Relaxed structures: R-3m CaCN2(11-20) on Pmn21 Cu2CdSiS4(010)

3 cells of CaCN2(11-20) on 2 of Cu2CdSiS4(010), with [1-100] along [001]; the film is strained by +2.2% and −2.0% in the plane and −0.7% along its normal. The learned potential PET-MAD placed the film on the substrate, for up to three pairs of terminations. DFT then relaxed up to 6 Å on each side of the interface, with the rest of the substrate held and the rest of the film rigid, and the same atoms of each slab alone.

The interface (30 C, 30 Ca, 16 Cd, 32 Cu, 60 N, 64 S and 16 Si atoms), relaxed in r2SCAN+rVV10:
248
Lattice="6.2235 0 0 0 15.1585 0 0 0 56" pbc="T T F"
S 0.816 1.709 6.826
S 0.82 5.879 6.824
S 0.816 9.288 6.826
S 0.82 13.458 6.824
S 4.141 -0.001 7.575
Cu 2.896 1.845 7.566
Cu 2.897 5.731 7.571
S 4.141 7.578 7.575
Cu 2.896 9.424 7.566
Cu 2.897 13.31 7.571
Si 0.065 0.003 7.845
Si 0.065 7.583 7.845
Cd 0.116 3.796 8.079
Cd 0.116 11.375 8.079
S 3.764 3.788 8.235
S 3.764 11.368 8.235
S 0.582 0.005 9.953
Cd 3.135 0.001 9.984
S 0.582 7.584 9.953
Cd 3.135 7.58 9.984
Si 3.155 3.791 10.291
Si 3.155 11.37 10.291
S 1.025 3.792 10.46
S 1.025 11.371 10.46
Cu 0.011 1.859 11.142
Cu 0.01 5.728 11.14
Cu 0.011 9.439 11.142
Cu 0.01 13.307 11.14
S 3.961 2.068 11.271
S 3.96 5.515 11.27
S 3.961 9.648 11.271
S 3.96 13.094 11.27
S 0.84 1.698 13.292
S 0.84 5.881 13.292
S 0.84 9.278 13.292
S 0.84 13.46 13.292
Cu 3.109 1.911 13.401
Cu 3.109 5.668 13.401
Cu 3.109 9.49 13.401
Cu 3.109 13.248 13.401
S 4.133 0 14.132
S 4.133 7.579 14.132
Si 0.042 0 14.318
Si 0.042 7.579 14.318
Cd 0.018 3.79 14.506
Cd 0.018 11.369 14.506
S 3.707 3.79 14.576
S 3.707 11.369 14.576
S 0.595 0 16.386
S 0.595 7.579 16.386
Cd 3.13 0 16.457
Cd 3.13 7.579 16.457
Si 3.154 3.79 16.645
Si 3.154 11.369 16.645
S 1.022 3.79 16.83
S 1.022 11.369 16.83
Cu 6.221 1.879 17.561
Cu 6.221 5.7 17.561
Cu 6.221 9.458 17.561
Cu 6.221 13.28 17.561
S 3.952 2.091 17.671
S 3.952 5.488 17.671
S 3.952 9.67 17.671
S 3.952 13.067 17.671
S 0.84 1.698 19.707
S 0.84 5.881 19.707
S 0.84 9.278 19.707
S 0.84 13.46 19.707
Cu 3.109 1.911 19.816
Cu 3.109 5.668 19.816
Cu 3.109 9.49 19.816
Cu 3.109 13.248 19.816
S 4.133 0 20.547
S 4.133 7.579 20.547
Si 0.042 0 20.733
Si 0.042 7.579 20.733
Cd 0.018 3.79 20.921
Cd 0.018 11.369 20.921
S 3.707 3.79 20.991
S 3.707 11.369 20.991
S 0.595 0 22.801
S 0.595 7.579 22.801
Cd 3.13 0 22.872
Cd 3.13 7.579 22.872
Si 3.154 3.79 23.06
Si 3.154 11.369 23.06
S 1.022 3.79 23.245
S 1.022 11.369 23.245
Cu 6.221 1.879 23.976
Cu 6.221 5.7 23.976
Cu 6.221 9.458 23.976
Cu 6.221 13.28 23.976
S 3.952 2.091 24.085
S 3.952 5.488 24.085
S 3.952 9.67 24.085
S 3.952 13.067 24.085
S 0.845 1.714 26.122
S 0.846 5.883 26.144
S 0.802 9.296 26.15
Cu 3.11 1.874 26.223
Cu 3.108 5.603 26.234
Cu 3.064 9.425 26.195
Cu 3.11 13.242 26.227
S 0.831 13.441 26.156
S 4.136 7.539 26.886
S 4.14 15.142 26.967
Si 0.046 0.02 27.144
Si 0.031 7.576 27.177
S 3.646 11.3 27.327
S 3.752 3.736 27.373
Cd 0.066 3.794 27.413
Cd 6.193 11.357 27.405
Cd 3.072 7.711 29.141
S 0.653 0.09 29.224
Cd 3.194 0.22 29.325
S 0.573 7.632 29.255
Si 3.168 11.39 29.408
Si 3.269 3.82 29.461
S 1.133 3.908 29.706
Cu 6.123 13.206 29.724
S 1.027 11.325 29.84
S 4.058 5.626 30.234
S 3.973 13.14 30.238
Cu 0.233 1.995 30.533
S 3.869 9.688 30.489
S 4.15 2.209 30.571
Cu 0.117 5.744 30.575
Cu 6.125 9.455 30.551
N 1.218 1.614 32.331
N 6.202 6.393 32.592
C 0.071 7.624 32.592
N 0.16 8.854 32.57
C 1.71 2.674 32.737
Ca 5.865 0.037 32.825
Ca 2.078 10.303 32.752
Ca 4.119 5.023 32.891
N 2.211 3.708 33.137
N 3.914 14.074 33.111
N 3.911 11.632 33.158
C 3.91 12.851 33.159
Ca 1.009 5.209 34.541
N 3.107 6.484 34.509
C 3.068 7.714 34.518
N 3.031 8.941 34.526
Ca 5.139 10.213 34.496
N 0.936 11.564 34.491
C 0.889 12.791 34.521
N 0.838 14.021 34.547
Ca 2.839 0.284 34.561
N 4.992 1.443 34.595
C 5.104 2.664 34.63
N 5.206 3.887 34.662
Ca 6.044 0.136 36.408
N 1.858 1.507 36.412
C 1.933 2.734 36.43
N 2.009 3.959 36.447
Ca 4.075 5.232 36.418
N 6.147 6.53 36.351
C 6.157 7.76 36.367
N 6.165 8.989 36.378
Ca 2.002 10.313 36.367
N 4.076 11.583 36.4
C 4.013 12.812 36.396
N 3.952 14.042 36.4
Ca 3.001 0.191 38.199
N 5.015 1.488 38.197
C 5.08 2.716 38.197
N 5.14 3.943 38.199
Ca 0.927 5.244 38.199
N 2.941 6.541 38.197
C 3.006 7.768 38.197
N 3.066 8.996 38.199
Ca 5.076 10.297 38.199
N 0.866 11.594 38.197
C 0.931 12.821 38.197
N 0.991 14.049 38.199
Ca 6.113 0.191 40.02
N 1.903 1.488 40.019
C 1.968 2.716 40.018
N 2.028 3.943 40.02
Ca 4.038 5.244 40.02
N 6.052 6.541 40.019
C 6.117 7.768 40.018
N 6.177 8.996 40.02
Ca 1.964 10.297 40.02
N 3.978 11.594 40.019
C 4.043 12.821 40.018
N 4.103 14.049 40.02
Ca 3.001 0.191 41.841
N 5.015 1.488 41.84
C 5.08 2.716 41.839
N 5.14 3.943 41.841
Ca 0.927 5.244 41.841
N 2.941 6.541 41.84
C 3.006 7.768 41.839
N 3.066 8.996 41.841
Ca 5.076 10.297 41.841
N 0.866 11.594 41.84
C 0.931 12.821 41.839
N 0.991 14.049 41.841
Ca 6.113 0.191 43.662
N 1.903 1.488 43.661
C 1.968 2.716 43.66
N 2.028 3.943 43.662
Ca 4.038 5.244 43.662
N 6.052 6.541 43.661
C 6.117 7.768 43.66
N 6.177 8.996 43.662
Ca 1.964 10.297 43.662
N 3.978 11.594 43.661
C 4.043 12.821 43.66
N 4.103 14.049 43.662
Ca 3.003 0.191 45.456
N 5.075 1.489 45.501
C 5.077 2.718 45.505
N 5.078 3.947 45.505
Ca 0.929 5.244 45.456
N 3.001 6.541 45.501
C 3.002 7.771 45.505
N 3.004 9 45.505
Ca 5.078 10.297 45.456
N 0.926 11.594 45.501
C 0.927 12.824 45.505
N 0.929 14.053 45.505
N 1.956 1.496 47.302
C 1.967 2.721 47.297
N 1.978 3.946 47.307
N 6.105 6.549 47.302
C 6.116 7.774 47.297
N 6.127 8.999 47.307
N 4.03 11.602 47.302
C 4.041 12.827 47.297
N 4.053 14.052 47.307
Ca 6.116 0.196 47.407
Ca 4.042 5.249 47.407
Ca 1.967 10.302 47.407
Ca 3.006 0.199 48.989
Ca 0.932 5.252 48.989
Ca 5.081 10.305 48.989
N 4.904 1.509 49.088
C 5.081 2.724 49.099
N 5.258 3.939 49.086
N 2.83 6.562 49.088
C 3.007 7.777 49.099
N 3.183 8.992 49.086
N 0.755 11.615 49.088
C 0.932 12.83 49.099
N 1.109 14.045 49.086

The strained slab of R-3m CaCN2(11-20) alone (30 C, 30 Ca and 60 N atoms), relaxed in r2SCAN+rVV10:
120
Lattice="6.2235 0 0 0 15.1585 0 0 0 30.24" pbc="T T F"
N 1.811 1.473 7.014
C 1.998 2.687 7.01
N 2.184 3.901 7.012
N 5.961 6.525 7.013
C 6.147 7.74 7.01
N 0.109 8.954 7.012
N 3.886 11.578 7.013
C 4.072 12.793 7.01
N 4.258 14.007 7.012
Ca 6.146 0.161 7.078
Ca 4.072 5.213 7.078
Ca 1.997 10.266 7.078
Ca 3.034 0.159 8.67
Ca 0.96 5.212 8.67
Ca 5.108 10.265 8.67
N 5.1 1.458 8.758
C 5.109 2.685 8.758
N 5.117 3.912 8.753
N 3.027 6.51 8.758
C 3.035 7.737 8.758
N 3.042 8.965 8.754
N 0.951 11.563 8.758
C 0.96 12.79 8.758
N 0.968 14.017 8.754
Ca 6.145 0.154 10.602
N 1.99 1.452 10.568
C 1.995 2.682 10.566
N 1.999 3.913 10.566
Ca 4.07 5.207 10.602
N 6.14 6.504 10.568
C 6.144 7.735 10.566
N 6.148 8.966 10.566
Ca 1.996 10.26 10.602
N 4.065 11.557 10.568
C 4.069 12.788 10.566
N 4.074 14.018 10.566
Ca 3.031 0.155 12.389
N 5.045 1.452 12.387
C 5.11 2.679 12.387
N 5.17 3.907 12.388
Ca 0.957 5.208 12.389
N 2.97 6.505 12.387
C 3.036 7.732 12.387
N 3.095 8.96 12.388
Ca 5.106 10.261 12.389
N 0.896 11.558 12.387
C 0.961 12.785 12.387
N 1.021 14.013 12.388
Ca 6.143 0.155 14.21
N 1.933 1.452 14.208
C 1.998 2.679 14.208
N 2.058 3.907 14.209
Ca 4.068 5.208 14.21
N 6.082 6.505 14.208
C 6.147 7.732 14.208
N 6.207 8.96 14.209
Ca 1.994 10.261 14.21
N 4.008 11.558 14.208
C 4.073 12.785 14.208
N 4.133 14.013 14.209
Ca 3.031 0.155 16.031
N 5.045 1.452 16.029
C 5.11 2.679 16.029
N 5.17 3.907 16.03
Ca 0.957 5.208 16.031
N 2.97 6.505 16.029
C 3.036 7.732 16.029
N 3.095 8.96 16.03
Ca 5.106 10.261 16.031
N 0.896 11.558 16.029
C 0.961 12.785 16.029
N 1.021 14.013 16.03
C 1.998 2.679 17.85
C 6.147 7.732 17.85
C 4.073 12.785 17.85
Ca 6.143 0.155 17.852
N 1.933 1.452 17.851
N 2.058 3.907 17.852
Ca 4.068 5.208 17.852
N 6.082 6.505 17.851
N 6.207 8.96 17.852
Ca 1.994 10.261 17.852
N 4.008 11.558 17.851
N 4.133 14.013 17.852
Ca 3.033 0.155 19.646
Ca 0.959 5.208 19.646
Ca 5.108 10.261 19.646
N 5.105 1.452 19.691
C 5.106 2.682 19.694
N 5.108 3.911 19.695
N 3.031 6.505 19.691
C 3.032 7.735 19.694
N 3.034 8.964 19.695
N 0.956 11.558 19.691
C 0.957 12.787 19.694
N 0.959 14.017 19.695
N 1.986 1.46 21.492
C 1.997 2.685 21.487
N 2.008 3.91 21.497
N 6.135 6.513 21.492
C 6.146 7.738 21.487
N 6.157 8.963 21.497
N 4.06 11.565 21.492
C 4.071 12.791 21.487
N 4.083 14.016 21.497
Ca 6.146 0.16 21.596
Ca 4.071 5.213 21.596
Ca 1.997 10.266 21.596
Ca 3.036 0.163 23.179
Ca 0.962 5.216 23.179
Ca 5.111 10.269 23.179
N 4.934 1.473 23.278
C 5.111 2.688 23.289
N 5.287 3.903 23.276
N 2.86 6.526 23.278
C 3.037 7.741 23.289
N 3.213 8.956 23.276
N 0.785 11.579 23.278
C 0.962 12.794 23.289
N 1.138 14.008 23.276
